Relaxed point defects in HfFeCo (Imma)

Each is one defect in a periodic cell, named by the atoms that it adds and removes. Nearby atoms may have rearranged, and its site needn't be the most stable one. Unless it was free, the lattice is the bulk crystal's, which may come from another functional.

One Hf vacancy (Co16Fe16Hf15, net moment 48.2 μB), relaxed in r2SCAN:
47
Lattice="0 -9.7486 0 -5.0588 4.8743 6.8477 -5.0588 -4.8743 -6.8477" pbc="T T T"
Hf -5.059 -8.53 -6.079
Co -6.326 -10.952 -5.123
Co -3.792 -10.952 -5.123
Co -6.326 -6.108 -5.123
Co -3.792 -6.108 -5.123
Fe -5.059 -12.174 -3.415
Fe -5.059 -9.744 -3.425
Fe -5.059 -7.316 -3.425
Fe -5.059 -4.886 -3.415
Hf -7.638 -11.016 -2.553
Hf -2.479 -11.016 -2.553
Hf -7.638 -6.044 -2.553
Hf -2.479 -6.044 -2.553
Co -8.804 -8.53 -1.763
Co -1.313 -8.53 -1.763
Co -6.306 -8.53 -1.725
Co -3.812 -8.53 -1.725
Co -6.328 -3.656 -1.717
Co -3.79 -3.656 -1.717
Hf -5.059 -6.088 -0.874
Hf -5.059 -1.224 -0.874
Fe -7.528 -9.75 -0.036
Fe -2.589 -9.75 -0.036
Fe -7.528 -7.31 -0.036
Fe -2.589 -7.31 -0.036
Fe -7.594 -4.878 0.005
Fe -2.524 -4.878 0.005
Fe -7.594 -2.433 0.005
Fe -2.524 -2.433 0.005
Hf -5.059 -8.53 0.917
Hf -5.059 -3.656 0.866
Co -6.325 -6.087 1.717
Co -3.793 -6.087 1.717
Co -6.325 -1.224 1.717
Co -3.793 -1.224 1.717
Hf -7.816 1.219 2.392
Hf -2.302 1.219 2.392
Hf -7.599 -3.656 2.569
Hf -2.518 -3.656 2.569
Fe -5.059 -4.872 3.425
Fe -5.059 -2.44 3.425
Fe -5.059 0 3.445
Fe -5.059 2.438 3.445
Co -6.304 1.219 5.154
Co -3.813 1.219 5.154
Hf -5.059 -1.574 6.202
Hf -5.059 4.011 6.202

One Fe vacancy (Co16Fe15Hf16, net moment 43.9 μB), relaxed in r2SCAN:
47
Lattice="0 -9.7486 0 -5.0588 4.8743 6.8477 -5.0588 -4.8743 -6.8477" pbc="T T T"
Hf -5.059 -8.511 -5.954
Hf -5.059 -13.441 -5.949
Co -6.32 -10.971 -5.116
Co -3.797 -10.971 -5.116
Co -6.297 -6.061 -5.103
Co -3.821 -6.061 -5.103
Fe -5.059 -9.749 -3.424
Fe -5.059 -7.236 -3.417
Fe -5.059 -2.513 -3.43
Hf -7.589 -10.981 -2.57
Hf -2.529 -10.981 -2.57
Hf -7.627 -6.092 -2.541
Hf -2.49 -6.092 -2.541
Co -8.853 -8.526 -1.705
Co -6.32 -8.526 -1.732
Co -3.797 -8.526 -1.732
Co -1.264 -8.526 -1.705
Co -8.846 -3.651 -1.7
Co -6.297 -3.688 -1.744
Co -3.821 -3.688 -1.744
Co -1.272 -3.651 -1.7
Hf -5.059 -6.056 -0.899
Hf -5.059 -1.238 -0.894
Fe -7.588 -7.311 0
Fe -2.529 -7.311 0
Fe -7.588 -4.865 0.004
Fe -2.53 -4.865 0.004
Fe -7.588 -2.437 0
Fe -2.529 -2.437 0
Fe -7.589 -0.009 -0.004
Fe -2.529 -0.009 -0.004
Hf -5.059 -8.527 0.82
Hf -5.059 -3.666 0.88
Co -6.323 -6.097 1.705
Co -3.794 -6.097 1.705
Co -6.33 -1.223 1.7
Co -3.787 -1.223 1.7
Hf -7.549 1.218 2.541
Hf -2.568 1.218 2.541
Hf -7.588 -3.642 2.57
Hf -2.53 -3.642 2.57
Fe -5.059 -4.874 3.424
Fe -5.059 -2.43 3.428
Fe -5.059 0 3.424
Fe -5.059 2.43 3.419
Hf -5.059 -1.222 6.028
Hf -5.059 3.666 5.968

One Co vacancy (Co15Fe16Hf16, net moment 44.5 μB), relaxed in r2SCAN:
47
Lattice="0 -9.7486 0 -5.0588 4.8743 6.8477 -5.0588 -4.8743 -6.8477" pbc="T T T"
Hf -5.091 -8.53 -5.994
Hf -5.03 -13.404 -5.949
Co -3.798 -10.972 -5.123
Co -3.798 -6.088 -5.123
Fe -5.063 -9.755 -3.432
Fe -5.063 -7.305 -3.432
Fe -5.039 -4.87 -3.389
Fe -5.039 -2.442 -3.389
Hf -7.589 -10.947 -2.559
Hf -2.511 -10.942 -2.56
Hf -7.589 -6.113 -2.559
Hf -2.511 -6.118 -2.56
Co -6.32 -8.53 -1.721
Co -3.794 -8.53 -1.712
Co -1.268 -8.53 -1.703
Co -6.281 -3.656 -1.683
Co -1.307 -3.656 -1.741
Hf -5.077 -6.118 -0.863
Hf -5.077 -1.193 -0.863
Fe -7.585 -7.314 0.01
Fe -2.525 -7.305 0.008
Fe -7.602 -4.874 -0.004
Fe -2.549 -4.87 -0.035
Fe -7.602 -2.437 -0.004
Fe -2.549 -2.442 -0.035
Fe -7.585 0.002 0.01
Fe -2.525 -0.006 0.008
Hf -5.019 -8.53 0.873
Hf -5.105 -3.656 0.88
Co -6.324 -6.093 1.712
Co -3.791 -6.088 1.699
Co -1.265 -6.093 1.712
Co -6.324 -1.219 1.712
Co -3.791 -1.224 1.699
Co -1.265 -1.219 1.712
Hf -2.558 -3.656 2.525
Hf -7.542 1.219 2.544
Hf -7.628 -3.656 2.551
Hf -2.497 1.219 2.57
Fe -5.062 -4.872 3.414
Fe -5.062 -2.439 3.414
Fe -5.045 0 3.428
Fe -5.045 2.437 3.428
Co -3.794 -3.656 5.136
Co -3.794 1.219 5.136
Hf -5.058 -1.239 5.982
Hf -5.058 3.676 5.982
